Relaxed structures: I41/a SrMoO4(001) on Pnma GdScO3(100)

3 cells of SrMoO4(001) on 2 of GdScO3(100), with [100] along [001]; the film is strained by +1.1% and −2.2% in the plane and +0.8% along its normal. The learned potential PET-MAD placed the film on the substrate, for up to three pairs of terminations. DFT then relaxed up to 6 Å on each side of the interface, with the rest of the substrate held and the rest of the film rigid, and the same atoms of each slab alone.

The interface (28 Gd, 21 Mo, 168 O, 28 Sc and 21 Sr atoms), relaxed in r2SCAN+rVV10:
266
Lattice="5.4513 0 0 0 15.8193 0 0 0 53.76" pbc="T T F"
O 3.458 0.139 6.852
O 3.458 3.818 6.851
O 3.458 8.049 6.852
O 3.458 11.728 6.851
O 0.577 1.98 7.297
O 0.577 9.889 7.297
Gd 2.818 5.934 7.531
Gd 2.818 13.844 7.531
Sc 5.276 0.117 7.704
Sc 5.275 3.841 7.703
Sc 5.276 8.027 7.704
Sc 5.275 11.75 7.703
Gd 2.663 1.981 7.845
Gd 2.663 9.89 7.845
O 4.933 5.934 7.869
O 4.933 13.844 7.869
O 1.576 4.501 8.794
O 1.577 7.364 8.794
O 1.576 12.41 8.794
O 1.577 15.274 8.794
O 4.427 0.512 9.447
O 4.426 3.44 9.445
O 4.427 8.422 9.447
O 4.426 11.35 9.445
O 2.001 1.978 10.12
Gd 0.15 5.933 10.121
O 2.001 9.888 10.12
Gd 0.15 13.843 10.121
Sc 2.69 0.018 10.472
Sc 2.69 3.937 10.473
Sc 2.69 7.928 10.472
Sc 2.69 11.846 10.473
O 3.405 5.933 10.714
O 3.405 13.843 10.714
Gd 5.339 1.978 10.863
Gd 5.339 9.888 10.863
O 1.065 4.496 11.625
O 1.067 7.369 11.626
O 1.065 12.405 11.625
O 1.067 15.279 11.626
O 3.767 0.512 12.216
O 3.767 3.443 12.216
O 3.767 8.422 12.216
O 3.767 11.352 12.216
O 0.68 1.977 13.03
Gd 2.626 5.932 12.972
O 0.68 9.887 13.03
Gd 2.626 13.842 12.972
Sc 0 0 13.33
Sc 0 3.955 13.33
Sc 0 7.91 13.33
Sc 0 11.864 13.33
O 4.771 5.932 13.629
O 4.771 13.842 13.629
Gd 2.825 1.977 13.688
Gd 2.825 9.887 13.688
O 1.685 4.467 14.443
O 1.685 7.398 14.443
O 1.685 12.376 14.443
O 1.685 15.307 14.443
O 4.41 0.512 15.086
O 4.41 3.443 15.086
O 4.41 8.422 15.086
O 4.41 11.352 15.086
Gd 0.1 5.932 15.842
Gd 0.1 13.842 15.842
O 2.046 1.977 15.9
O 2.046 9.887 15.9
Sc 2.726 0 16.2
Sc 2.726 3.955 16.2
Sc 2.726 7.91 16.2
Sc 2.726 11.864 16.2
O 3.406 5.932 16.499
O 3.406 13.842 16.499
Gd 5.352 1.977 16.558
Gd 5.352 9.887 16.558
O 1.041 4.467 17.313
O 1.041 7.398 17.313
O 1.041 12.376 17.313
O 1.041 15.307 17.313
O 3.767 0.512 17.957
O 3.767 3.443 17.957
O 3.767 8.422 17.957
O 3.767 11.352 17.957
Gd 2.626 5.932 18.712
Gd 2.626 13.842 18.712
O 0.68 1.977 18.77
O 0.68 9.887 18.77
Sc 0 0 19.07
Sc 0 3.955 19.07
Sc 0 7.91 19.07
Sc 0 11.864 19.07
Gd 2.825 1.977 19.428
O 4.771 5.932 19.369
Gd 2.825 9.887 19.428
O 4.771 13.842 19.369
O 1.685 4.467 20.183
O 1.685 7.398 20.183
O 1.685 12.376 20.183
O 1.685 15.307 20.183
O 4.409 0.552 20.785
O 4.418 3.468 20.835
O 4.394 8.41 20.811
O 4.378 11.333 20.769
Gd 0.11 5.893 21.568
Gd 0.125 13.859 21.551
O 2.057 9.876 21.671
O 2.088 1.983 21.756
Sc 2.722 11.854 21.889
Sc 2.768 15.812 21.902
Sc 2.766 3.976 21.986
Sc 2.761 7.898 21.968
O 3.407 13.833 22.111
O 3.427 5.937 22.347
Gd 5.321 9.919 22.27
Gd 5.33 1.969 22.356
O 1.025 7.409 22.99
O 1.003 12.341 22.974
O 1.091 15.314 23.032
O 1.063 4.441 23.085
O 3.905 0.435 23.61
O 3.751 11.426 23.636
O 3.903 3.405 23.679
O 3.818 8.498 23.697
Gd 2.724 13.793 24.32
O 0.528 9.934 24.474
O 0.5 1.909 24.684
Gd 2.736 5.917 24.652
Sc 0.123 7.865 24.662
Sc 0.026 11.968 24.753
Sc 0.15 15.65 24.833
Gd 2.698 1.859 24.924
Sc 0.139 4.016 24.859
O 4.899 5.99 25.126
Gd 2.615 10.031 25.052
O 4.788 13.82 25.089
O 2.005 3.982 25.672
O 1.906 7.832 25.683
O 1.765 12.284 25.717
O 2.019 15.401 25.652
O 4.204 11.08 26.483
O 5.112 4.113 27.131
O 5.338 15.705 27.075
O 3.244 1.638 27.187
O 2.918 5.902 27.303
O 1.125 10.091 27.345
Sr 1.627 13.829 27.657
Mo 5.059 10.699 27.988
Sr 1.72 3.252 28.105
Mo 4.345 5.353 28.142
Sr 1.956 8.001 28.118
Mo 4.283 0.633 28.235
O 5.309 6.747 28.706
O 4.041 9.471 28.79
O 5.326 12.231 28.845
O 3.523 15.046 29.03
O 5.352 1.686 29.189
O 3.622 4.426 29.46
O 2.627 1.614 29.974
O 1.073 9.665 30.032
O 2.551 12.162 29.986
O 0.955 14.934 30
O 0.96 4.439 30.13
O 2.599 6.902 30.224
Mo 1.818 0.339 30.948
Sr 4.52 13.515 30.941
Sr 4.597 8.265 31.007
Mo 1.847 10.93 31.02
Sr 4.547 2.951 31.158
Mo 1.824 5.605 31.152
O 3.163 10.166 31.948
O 3.089 15.41 31.933
O 0.617 1.085 32.014
O 0.555 11.661 31.996
O 0.525 6.387 32.069
O 3.032 4.82 32.178
O 3.116 2.244 33.045
O 0.541 3.71 33.045
O 3.116 7.517 33.045
O 0.541 8.983 33.045
O 3.116 12.79 33.045
O 0.541 14.257 33.045
Sr 4.552 0.339 34.034
Mo 1.828 2.976 34.024
Sr 4.552 5.612 34.034
Mo 1.828 8.249 34.024
Sr 4.552 10.885 34.034
Mo 1.828 13.522 34.024
O 1.064 1.725 35.02
O 2.592 4.224 35.023
O 1.064 6.998 35.02
O 2.592 9.497 35.023
O 1.064 12.271 35.02
O 2.592 14.77 35.023
O 3.788 1.727 36.042
O 5.319 4.224 36.042
O 3.788 7 36.042
O 5.319 9.498 36.042
O 3.788 12.273 36.042
O 5.319 14.771 36.042
Sr 1.828 0.34 37.029
Mo 4.553 2.976 37.039
Sr 1.828 5.613 37.029
Mo 4.553 8.25 37.039
Sr 1.828 10.886 37.029
Mo 4.553 13.523 37.039
O 0.388 2.241 38.019
O 3.265 3.71 38.019
O 0.388 7.514 38.019
O 3.265 8.983 38.019
O 0.388 12.787 38.019
O 3.265 14.256 38.019
O 3.266 1.074 39.038
O 0.391 4.88 39.038
O 3.266 6.347 39.038
O 0.391 10.153 39.038
O 3.266 11.62 39.038
O 0.391 15.426 39.038
Mo 4.553 0.339 40.017
Sr 1.827 2.976 40.027
Mo 4.553 5.612 40.017
Sr 1.827 8.249 40.027
Mo 4.553 10.885 40.017
Sr 1.827 13.522 40.027
O 5.318 1.587 41.016
O 3.789 4.361 41.013
O 5.318 6.861 41.016
O 3.789 9.634 41.013
O 5.318 12.134 41.016
O 3.789 14.908 41.013
O 2.589 1.587 42.049
O 1.064 4.366 42.047
O 2.589 6.86 42.049
O 1.064 9.639 42.047
O 2.589 12.133 42.049
O 1.064 14.912 42.047
Mo 1.825 0.34 43.046
Sr 4.551 2.976 43.023
Mo 1.825 5.613 43.046
Sr 4.551 8.249 43.023
Mo 1.825 10.886 43.046
Sr 4.551 13.522 43.023
O 0.547 1.128 44.001
O 3.104 4.825 43.998
O 0.547 6.401 44.001
O 3.104 10.098 43.998
O 0.547 11.674 44.001
O 3.104 15.371 43.998
O 3.126 2.139 45.023
O 0.531 3.815 45.013
O 3.126 7.412 45.023
O 0.531 9.088 45.013
O 3.126 12.685 45.023
O 0.531 14.361 45.013
Mo 1.825 2.977 45.937
Mo 1.825 8.251 45.937
Mo 1.825 13.524 45.937
Sr 4.551 0.338 45.967
Sr 4.551 5.611 45.967
Sr 4.551 10.884 45.967
O 0.987 1.803 46.93
O 2.658 4.155 46.931
O 0.987 7.076 46.93
O 2.658 9.428 46.931
O 0.987 12.349 46.93
O 2.658 14.701 46.931

The strained slab of I41/a SrMoO4(001) alone (21 Mo, 84 O and 21 Sr atoms), relaxed in r2SCAN+rVV10:
126
Lattice="5.4513 0 0 0 15.8193 0 0 0 33.6" pbc="T T F"
O 3.36 1.166 6.903
O 0.283 4.805 6.902
O 3.36 6.438 6.903
O 0.283 10.078 6.902
O 3.359 11.711 6.903
O 0.284 15.352 6.903
Mo 4.549 0.35 7.899
Sr 1.824 2.987 7.87
Mo 4.548 5.623 7.898
Sr 1.824 8.26 7.87
Mo 4.548 10.896 7.899
Sr 1.824 13.533 7.87
O 5.397 1.63 8.829
O 3.701 4.344 8.832
O 5.397 6.903 8.828
O 3.701 9.617 8.832
O 5.397 12.176 8.828
O 3.701 14.89 8.831
O 2.611 1.609 9.843
O 1.036 4.364 9.842
O 2.611 6.882 9.843
O 1.036 9.637 9.842
O 2.611 12.155 9.843
O 1.036 14.91 9.842
Mo 1.825 0.349 10.818
Sr 4.551 2.985 10.819
Mo 1.825 5.622 10.817
Sr 4.551 8.258 10.819
Mo 1.825 10.895 10.817
Sr 4.551 13.531 10.819
O 0.558 1.096 11.804
O 3.091 4.873 11.803
O 0.558 6.369 11.804
O 3.091 10.146 11.803
O 0.558 11.642 11.804
O 3.091 15.419 11.803
O 3.113 2.25 12.826
O 0.537 3.717 12.826
O 3.113 7.523 12.826
O 0.537 8.99 12.826
O 3.113 12.797 12.826
O 0.537 14.263 12.826
Sr 4.549 0.346 13.816
Mo 1.825 2.982 13.805
Sr 4.549 5.619 13.816
Mo 1.825 8.256 13.805
Sr 4.549 10.892 13.816
Mo 1.825 13.529 13.805
O 1.06 1.732 14.801
O 2.589 4.231 14.804
O 1.06 7.005 14.801
O 2.589 9.504 14.804
O 1.06 12.278 14.801
O 2.589 14.777 14.804
O 3.785 1.733 15.824
O 5.316 4.231 15.823
O 3.785 7.006 15.824
O 5.316 9.504 15.823
O 3.785 12.28 15.824
O 5.316 14.777 15.823
Sr 1.825 0.347 16.811
Mo 4.549 2.983 16.821
Sr 1.825 5.62 16.811
Mo 4.549 8.256 16.821
Sr 1.825 10.893 16.811
Mo 4.549 13.53 16.821
O 0.384 2.248 17.801
O 3.262 3.717 17.801
O 0.384 7.521 17.801
O 3.262 8.99 17.801
O 0.384 12.794 17.801
O 3.262 14.263 17.801
O 3.263 1.081 18.82
O 0.387 4.887 18.82
O 3.263 6.354 18.82
O 0.387 10.16 18.82
O 3.263 11.627 18.82
O 0.387 15.433 18.82
Mo 4.55 0.346 19.799
Sr 1.823 2.982 19.809
Mo 4.55 5.619 19.799
Sr 1.823 8.255 19.809
Mo 4.55 10.892 19.799
Sr 1.823 13.529 19.809
O 5.314 1.594 20.798
O 3.786 4.368 20.794
O 5.314 6.867 20.798
O 3.786 9.641 20.794
O 5.314 12.14 20.798
O 3.786 14.914 20.794
O 2.586 1.593 21.831
O 1.061 4.373 21.829
O 2.586 6.866 21.831
O 1.061 9.646 21.829
O 2.586 12.14 21.831
O 1.061 14.919 21.829
Mo 1.822 0.347 22.828
Sr 4.548 2.982 22.805
Mo 1.822 5.62 22.828
Sr 4.548 8.256 22.805
Mo 1.822 10.893 22.828
Sr 4.548 13.529 22.805
O 0.544 1.134 23.782
O 3.101 4.832 23.78
O 0.544 6.408 23.782
O 3.101 10.105 23.78
O 0.544 11.681 23.782
O 3.101 15.378 23.78
O 3.122 2.145 24.804
O 0.527 3.821 24.795
O 3.122 7.418 24.804
O 0.527 9.095 24.795
O 3.122 12.691 24.804
O 0.527 14.368 24.795
Sr 4.548 0.345 25.748
Mo 1.822 2.984 25.718
Sr 4.548 5.618 25.748
Mo 1.822 8.257 25.718
Sr 4.548 10.891 25.748
Mo 1.822 13.53 25.718
O 0.983 1.81 26.712
O 2.655 4.162 26.712
O 0.983 7.083 26.712
O 2.655 9.435 26.712
O 0.983 12.356 26.712
O 2.655 14.708 26.712
